Relaxed surfaces of ZrTe3 (P21/m)

Miller indices refer to the conventional cell with roughly a = 5.9 Å, b = 3.9 Å, c = 10.3 Å, beta = 97.9°. A slab's termination, or an adsorbate's site, needn't be the most stable one. Unless it was free, the lattice is the bulk crystal's, which may come from another functional.

A (10-1) slab (18 Te and 6 Zr atoms), relaxed in r2SCAN+rVV10:
24
Lattice="3.9476 0 0 0 11.1209 0 0 0 28.9362" pbc="T T F"
Te 2.961 5.69 7.507
Te 2.961 9.552 7.625
Te 0.987 2.629 7.711
Zr 0.987 7.539 8.597
Zr 2.961 3.507 9.723
Te 0.987 1.355 10.167
Te 2.961 8.898 10.334
Te 0.987 5.474 10.751
Te 2.961 3.251 12.894
Te 0.987 0.025 13.134
Te 2.961 7.377 13.234
Zr 0.987 5.271 13.838
Zr 2.961 1.053 15.099
Te 0.987 10.067 15.702
Te 2.961 6.298 15.802
Te 0.987 3.072 16.042
Te 2.961 0.85 18.186
Te 0.987 8.546 18.602
Te 2.961 4.968 18.769
Zr 0.987 2.816 19.213
Zr 2.961 9.905 20.339
Te 2.961 3.694 21.225
Te 0.987 7.892 21.311
Te 0.987 0.634 21.429

A (100) slab (18 Te and 6 Zr atoms), relaxed in r2SCAN+rVV10:
24
Lattice="3.9476 0 0 0 10.2596 0 0 0 31.4763" pbc="T T F"
Te 0.987 1.866 7.312
Te 0.987 5.594 8.339
Zr 2.961 3.501 8.833
Te 2.961 8.419 9.441
Te 0.987 1.705 10.095
Zr 0.987 7.006 11.113
Te 2.961 4.823 11.507
Te 2.961 8.951 12.162
Te 0.987 2.237 13.322
Te 0.987 6.311 14.211
Zr 2.961 4.097 14.51
Te 2.961 9.31 15.385
Te 0.987 2.56 16.092
Zr 0.987 7.773 16.967
Te 2.961 5.559 17.266
Te 2.961 9.633 18.155
Te 0.987 2.92 19.315
Te 0.987 7.047 19.969
Zr 2.961 4.864 20.363
Te 2.961 10.165 21.381
Te 0.987 3.451 22.035
Zr 0.987 8.369 22.644
Te 2.961 6.276 23.138
Te 2.961 10.004 24.165

A (102) slab (18 Te and 6 Zr atoms), relaxed in r2SCAN+rVV10:
24
Lattice="3.9476 0 0 0 16.675 0 0 0 27.4625" pbc="T T F"
Te 2.961 5.588 7.55
Te 0.987 2.818 8.785
Te 2.961 7.909 9.054
Zr 0.987 5.799 9.723
Zr 2.961 1.71 10.62
Te 0.987 16.146 10.754
Te 2.961 10.485 11.053
Te 2.961 4.549 11.553
Te 0.987 7.511 12.397
Te 0.987 1.385 12.782
Te 2.961 12.653 12.788
Zr 0.987 10.503 13.277
Zr 2.961 6.172 14.185
Te 0.987 4.022 14.675
Te 2.961 15.29 14.68
Te 2.961 9.164 15.066
Te 0.987 12.126 15.91
Te 0.987 6.19 16.409
Te 2.961 0.529 16.709
Zr 0.987 14.965 16.843
Zr 2.961 10.876 17.739
Te 0.987 8.766 18.409
Te 2.961 13.857 18.678
Te 0.987 11.087 19.913

A (102) slab (30 Te and 10 Zr atoms), relaxed in r2SCAN+rVV10:
40
Lattice="3.9476 0 0 0 16.675 0 0 0 34.6682" pbc="T T F"
Te 2.961 5.568 7.51
Te 0.987 2.817 8.789
Te 2.961 7.901 8.985
Zr 0.987 5.792 9.687
Zr 2.961 1.686 10.626
Te 0.987 16.13 10.719
Te 2.961 10.429 11.079
Te 2.961 4.545 11.525
Te 0.987 7.524 12.375
Te 2.961 12.695 12.699
Te 0.987 1.357 12.785
Zr 0.987 10.546 13.273
Zr 2.961 6.165 14.157
Te 0.987 4.002 14.607
Te 2.961 15.108 14.743
Te 2.961 9.19 15.049
Te 0.987 12.189 15.975
Te 2.961 0.695 16.415
Te 0.987 6.2 16.366
Zr 0.987 15.216 16.931
Zr 2.961 10.831 17.737
Te 2.961 3.172 18.302
Te 0.987 8.677 18.253
Te 2.961 13.858 18.693
Te 0.987 0.182 19.62
Te 0.987 10.939 19.925
Te 2.961 5.37 20.061
Zr 0.987 3.206 20.512
Zr 2.961 15.501 21.395
Te 2.961 8.015 21.883
Te 0.987 13.351 21.969
Te 2.961 1.848 22.293
Te 0.987 4.826 23.143
Te 0.987 15.618 23.589
Te 2.961 9.917 23.949
Zr 0.987 7.685 24.042
Zr 2.961 3.58 24.981
Te 0.987 1.47 25.683
Te 2.961 6.555 25.879
Te 0.987 3.804 27.158

A (101) slab (18 Te and 6 Zr atoms), relaxed in r2SCAN+rVV10:
24
Lattice="3.9476 0 0 0 12.5188 0 0 0 28.4345" pbc="T T F"
Te 2.961 7.19 7.481
Te 0.987 4.172 7.872
Te 0.987 0.393 8.746
Zr 2.961 2.563 9.296
Zr 0.987 6.756 9.623
Te 2.961 8.978 9.594
Te 2.961 5.016 11.007
Te 0.987 1.597 11.267
Te 2.961 10.771 12.317
Te 0.987 7.598 12.684
Te 0.987 3.588 13.845
Zr 2.961 5.792 13.996
Zr 0.987 10.177 14.438
Te 2.961 12.381 14.589
Te 2.961 8.371 15.751
Te 0.987 5.198 16.117
Te 2.961 1.854 17.168
Te 0.987 10.954 17.428
Te 0.987 6.992 18.841
Zr 2.961 9.214 18.812
Zr 0.987 0.888 19.139
Te 2.961 3.058 19.688
Te 2.961 11.798 20.562
Te 0.987 8.779 20.954

A (120) slab (36 Te and 12 Zr atoms), relaxed in r2SCAN+rVV10:
48
Lattice="10.2596 0 0 1.6105 12.3588 0 0 0 25.9608" pbc="T T F"
Te 6.466 5.235 6.598
Te 4.187 9.161 7.293
Te 7.715 1.284 7.823
Te 6.906 9.093 7.867
Zr 4.639 3.774 8.102
Te 4.938 0.879 8.358
Te 2.858 5.813 8.967
Zr 7.466 6.421 9.06
Te 10.173 11.395 9.126
Te 2.267 3.129 9.746
Zr 4.925 10.032 9.863
Te 9.484 8.245 10.103
Te 6.364 3.912 10.187
Te 2.059 0.093 10.693
Zr 7.063 0.949 10.722
Te 5.51 7.301 10.871
Te 9.355 5.579 11.14
Zr 3.932 4.769 11.626
Te 7.114 10.615 11.596
Te 2.887 9.689 11.894
Te 8.996 2.659 12.127
Te 4.804 1.735 12.42
Zr 7.874 7.691 12.653
Te 2.465 6.967 12.905
Te 10.21 12.201 13.056
Zr 4.801 11.478 13.308
Te 6.26 5.075 13.541
Te 2.069 4.151 13.834
Te 9.789 9.48 14.066
Zr 7.133 2.041 14.335
Te 5.561 8.553 14.365
Te 1.71 1.231 14.82
Te 7.166 11.868 15.09
Zr 4.002 5.861 15.239
Te 9.005 6.717 15.268
Te 4.701 2.898 15.773
Te 3.191 10.924 15.858
Zr 7.75 9.136 16.098
Te 8.798 3.681 16.215
Te 2.503 7.774 16.835
Zr 3.598 0.389 16.901
Te 8.206 0.996 16.993
Te 6.126 5.931 17.603
Zr 6.426 3.036 17.859
Te 3.35 5.526 18.138
Te 5.769 10.075 18.094
Te 8.488 10.008 18.668
Te 4.599 1.575 19.363

A (12-1) slab (36 Te and 12 Zr atoms), relaxed in r2SCAN+rVV10:
48
Lattice="11.1209 0 0 -4.7975 11.503 0 0 0 25.669" pbc="T T F"
Te 4.761 0.109 6.553
Te 6.01 4.466 6.971
Te 3.463 3.753 7.818
Zr 2.25 10.743 7.875
Te -0.102 7.521 7.972
Te 2.716 7.879 8.161
Te 8.327 1.687 8.545
Zr 3.728 1.072 9.094
Te -0.109 5.149 9.34
Te 4.854 10.772 9.287
Zr 5.32 5.239 9.588
Te 0.763 10.491 10.128
Te 5.995 7.94 10.238
Te 1.428 2.355 10.321
Te 5.555 2.493 10.687
Zr 0.935 7.467 10.774
Zr 7.807 0.491 11.304
Te 7.524 5.516 11.431
Te -2.482 11.334 11.358
Te 3.222 5.318 11.515
Te 3.054 8.881 12.217
Te -1.219 8.682 12.335
Te 8.763 3.047 12.398
Zr 3.35 2.322 12.692
Zr 5.372 6.816 12.977
Te 9.941 0.456 13.335
Te -0.041 6.091 13.271
Te 5.668 0.257 13.452
Te 1.199 3.623 14.238
Te 5.501 3.82 14.154
Te 6.407 9.308 14.311
Zr 0.916 8.647 14.365
Zr 7.788 1.671 14.895
Te 3.167 6.646 14.982
Te 7.295 6.784 15.349
Te 2.728 1.199 15.431
Te 3.162 10.15 15.541
Zr 3.402 3.899 16.081
Te 8.831 3.989 16.329
Te -0.93 9.87 16.382
Zr 4.994 8.066 16.575
Te 0.395 7.451 17.124
Te 6.006 1.26 17.508
Te 8.825 1.617 17.697
Zr 1.674 9.898 17.794
Te 5.259 5.385 17.851
Te 2.712 4.672 18.698
Te 3.961 9.029 19.116

A (110) slab (24 Te and 8 Zr atoms), relaxed in r2SCAN+rVV10:
32
Lattice="7.1078 0 0 -1.1623 10.1935 0 0 0 28.0051" pbc="T T F"
Te 4.455 3.104 7.186
Te 3.775 5.789 7.521
Te 0.869 8.181 8.181
Zr 2.634 3.698 9.268
Te 0.164 2.101 9.417
Zr 5.867 6.862 9.412
Te 3.41 8.453 9.932
Te 1.192 5.637 10.793
Te 4.893 4.533 10.885
Te 2.327 1.496 11.094
Te 5.762 8.476 11.743
Zr 0.168 3.251 12.277
Zr 3.57 6.69 12.463
Te 5.013 1.552 12.981
Te 1.337 8.372 13.466
Te 2.54 4.318 13.958
Te 6.128 5.375 14.047
Te 0.223 1.322 14.539
Te 3.656 8.142 15.024
Zr 5.099 3.004 15.542
Zr 1.393 6.443 15.728
Te 2.906 1.217 16.262
Te -0.767 8.198 16.911
Te 3.776 5.16 17.12
Te 0.368 4.057 17.212
Te 5.258 1.241 18.073
Zr 2.802 2.832 18.593
Te 1.397 7.593 18.588
Zr 6.034 5.995 18.737
Te 0.691 1.513 19.824
Te 4.893 3.905 20.484
Te 4.214 6.59 20.819

A (10-3) slab (24 Te and 8 Zr atoms), relaxed in r2SCAN+rVV10 with the first 16 atoms held:
32
Lattice="3.9476 0 0 0 19.2387 0 0 0 30.0842" pbc="T T F"
Te 2.961 0.547 12.243
Te 0.987 14.581 12.171
Zr 2.961 16.672 12.823
Te 2.961 6.474 13.216
Te 0.987 11.929 13.745
Zr 0.987 1.731 14.139
Te 0.987 17.856 14.719
Te 2.961 3.822 14.791
Te 0.987 9.563 15.293
Te 2.961 14.767 15.365
Zr 2.961 11.654 15.945
Te 2.961 1.456 16.339
Te 0.987 6.91 16.868
Zr 0.987 15.951 17.262
Te 0.987 12.838 17.841
Te 2.961 18.042 17.914
Te 0.987 2.875 7.566
Te 0.987 0.418 8.848
Te 2.961 5.509 9.081
Zr 2.961 2.461 9.712
Te 0.987 16.95 10.645
Zr 0.987 6.443 11.033
Te 2.961 8.634 11.386
Te 0.987 3.533 11.649
Te 2.961 9.852 18.435
Te 0.987 4.75 18.698
Zr 2.961 6.941 19.052
Te 2.961 15.673 19.44
Zr 0.987 10.924 20.372
Te 0.987 7.875 21.004
Te 2.961 12.966 21.236
Te 2.961 10.509 22.518

A (012) slab (24 Te and 8 Zr atoms), relaxed in r2SCAN+rVV10:
32
Lattice="5.9108 0 0 -1.3977 12.8701 0 0 0 25.2469" pbc="T T F"
Te 0.243 0.17 6.816
Te 0.806 9.886 7.363
Te 3.712 0.577 7.958
Te 2.175 4.564 8.147
Zr 0.785 7.127 8.136
Te 5.28 4.571 8.167
Te 3.737 7.936 8.304
Zr 3.679 10.86 8.302
Zr 0.774 4.49 10.815
Te -0.747 10.962 10.772
Te 0.79 7.494 10.85
Te 2.313 10.932 10.903
Te 2.178 1.943 11.223
Te 5.249 1.967 11.275
Zr 3.744 8.41 11.382
Te 3.731 5.444 11.518
Te 0.782 5.005 13.729
Zr 0.769 2.039 13.865
Te -0.736 8.482 13.971
Te 2.335 8.505 14.024
Te 0.802 12.387 14.343
Te 3.723 2.955 14.396
Zr 3.739 5.958 14.432
Te 3.862 12.357 14.475
Te 0.776 2.512 16.943
Zr -0.564 12.458 16.945
Zr 3.728 3.322 17.111
Te 2.338 5.885 17.1
Te 5.144 5.877 17.08
Te 0.801 9.871 17.289
Te 3.707 0.563 17.884
Te 4.27 10.278 18.431

A (11-4) slab (30 Te and 10 Zr atoms), relaxed in r2SCAN+rVV10 with the first 16 atoms held:
40
Lattice="7.1078 0 0 -2.8242 15.9983 0 0 0 25.4336" pbc="T T F"
Te 4.277 15.812 10.633
Zr 2.823 8.191 10.897
Te 5.276 10.188 11.048
Te 2.558 1.178 11.671
Te 5.081 6.428 11.677
Te -0.462 13.416 12.3
Zr 1.991 15.413 12.451
Te 4.909 2.349 12.718
Te 0.537 7.791 12.715
Zr 0.631 10.726 12.983
Te 3.084 12.723 13.133
Te 0.365 3.713 13.757
Te 2.888 8.963 13.762
Te -2.654 15.951 14.386
Zr 2.622 1.95 14.537
Te -1.655 10.326 14.801
Te 6.068 4.125 6.974
Te 4.137 11.887 7.513
Te 4.069 8.362 7.9
Te -0.681 13.199 8.34
Zr -0.788 10.276 8.556
Te 0.594 7.801 8.795
Zr 5.378 6.087 8.877
Te 0.208 3.866 9.388
Te 1.953 14.617 9.601
Te 2.821 5.217 10.227
Te 1.782 10.877 10.186
Zr 4.191 12.885 10.375
Zr -1.569 13.253 15.058
Te 2.625 4.924 15.207
Te 0.839 15.262 15.248
Te 0.669 11.522 15.832
Te 5.238 6.275 16.045
Te 4.852 2.339 16.639
Zr 0.068 4.054 16.556
Zr 3.41 15.863 16.878
Te 3.303 12.94 17.093
Te 1.377 1.778 17.534
Te -1.515 14.252 17.92
Te -0.622 6.016 18.46

A (10-2) slab (18 Te and 6 Zr atoms), relaxed in r2SCAN+rVV10:
24
Lattice="3.9476 0 0 0 14.559 0 0 0 28.0323" pbc="T T F"
Te 0.987 2.922 7.551
Te 2.961 5.831 8.475
Te 0.987 0.798 9.321
Zr 2.961 2.973 9.734
Te 2.961 9.384 9.995
Zr 0.987 7.152 10.16
Te 0.987 4.433 11.402
Te 0.987 13.021 11.615
Te 2.961 7.783 12.273
Te 2.961 1.587 12.586
Te 0.987 11.119 13.633
Zr 2.961 13.299 13.827
Zr 0.987 3.123 14.205
Te 2.961 5.303 14.399
Te 0.987 0.276 15.447
Te 0.987 8.639 15.759
Te 2.961 3.401 16.417
Te 2.961 11.988 16.63
Zr 2.961 9.27 17.873
Te 0.987 7.038 18.037
Zr 0.987 13.448 18.298
Te 2.961 1.065 18.712
Te 0.987 10.591 19.557
Te 2.961 13.5 20.481
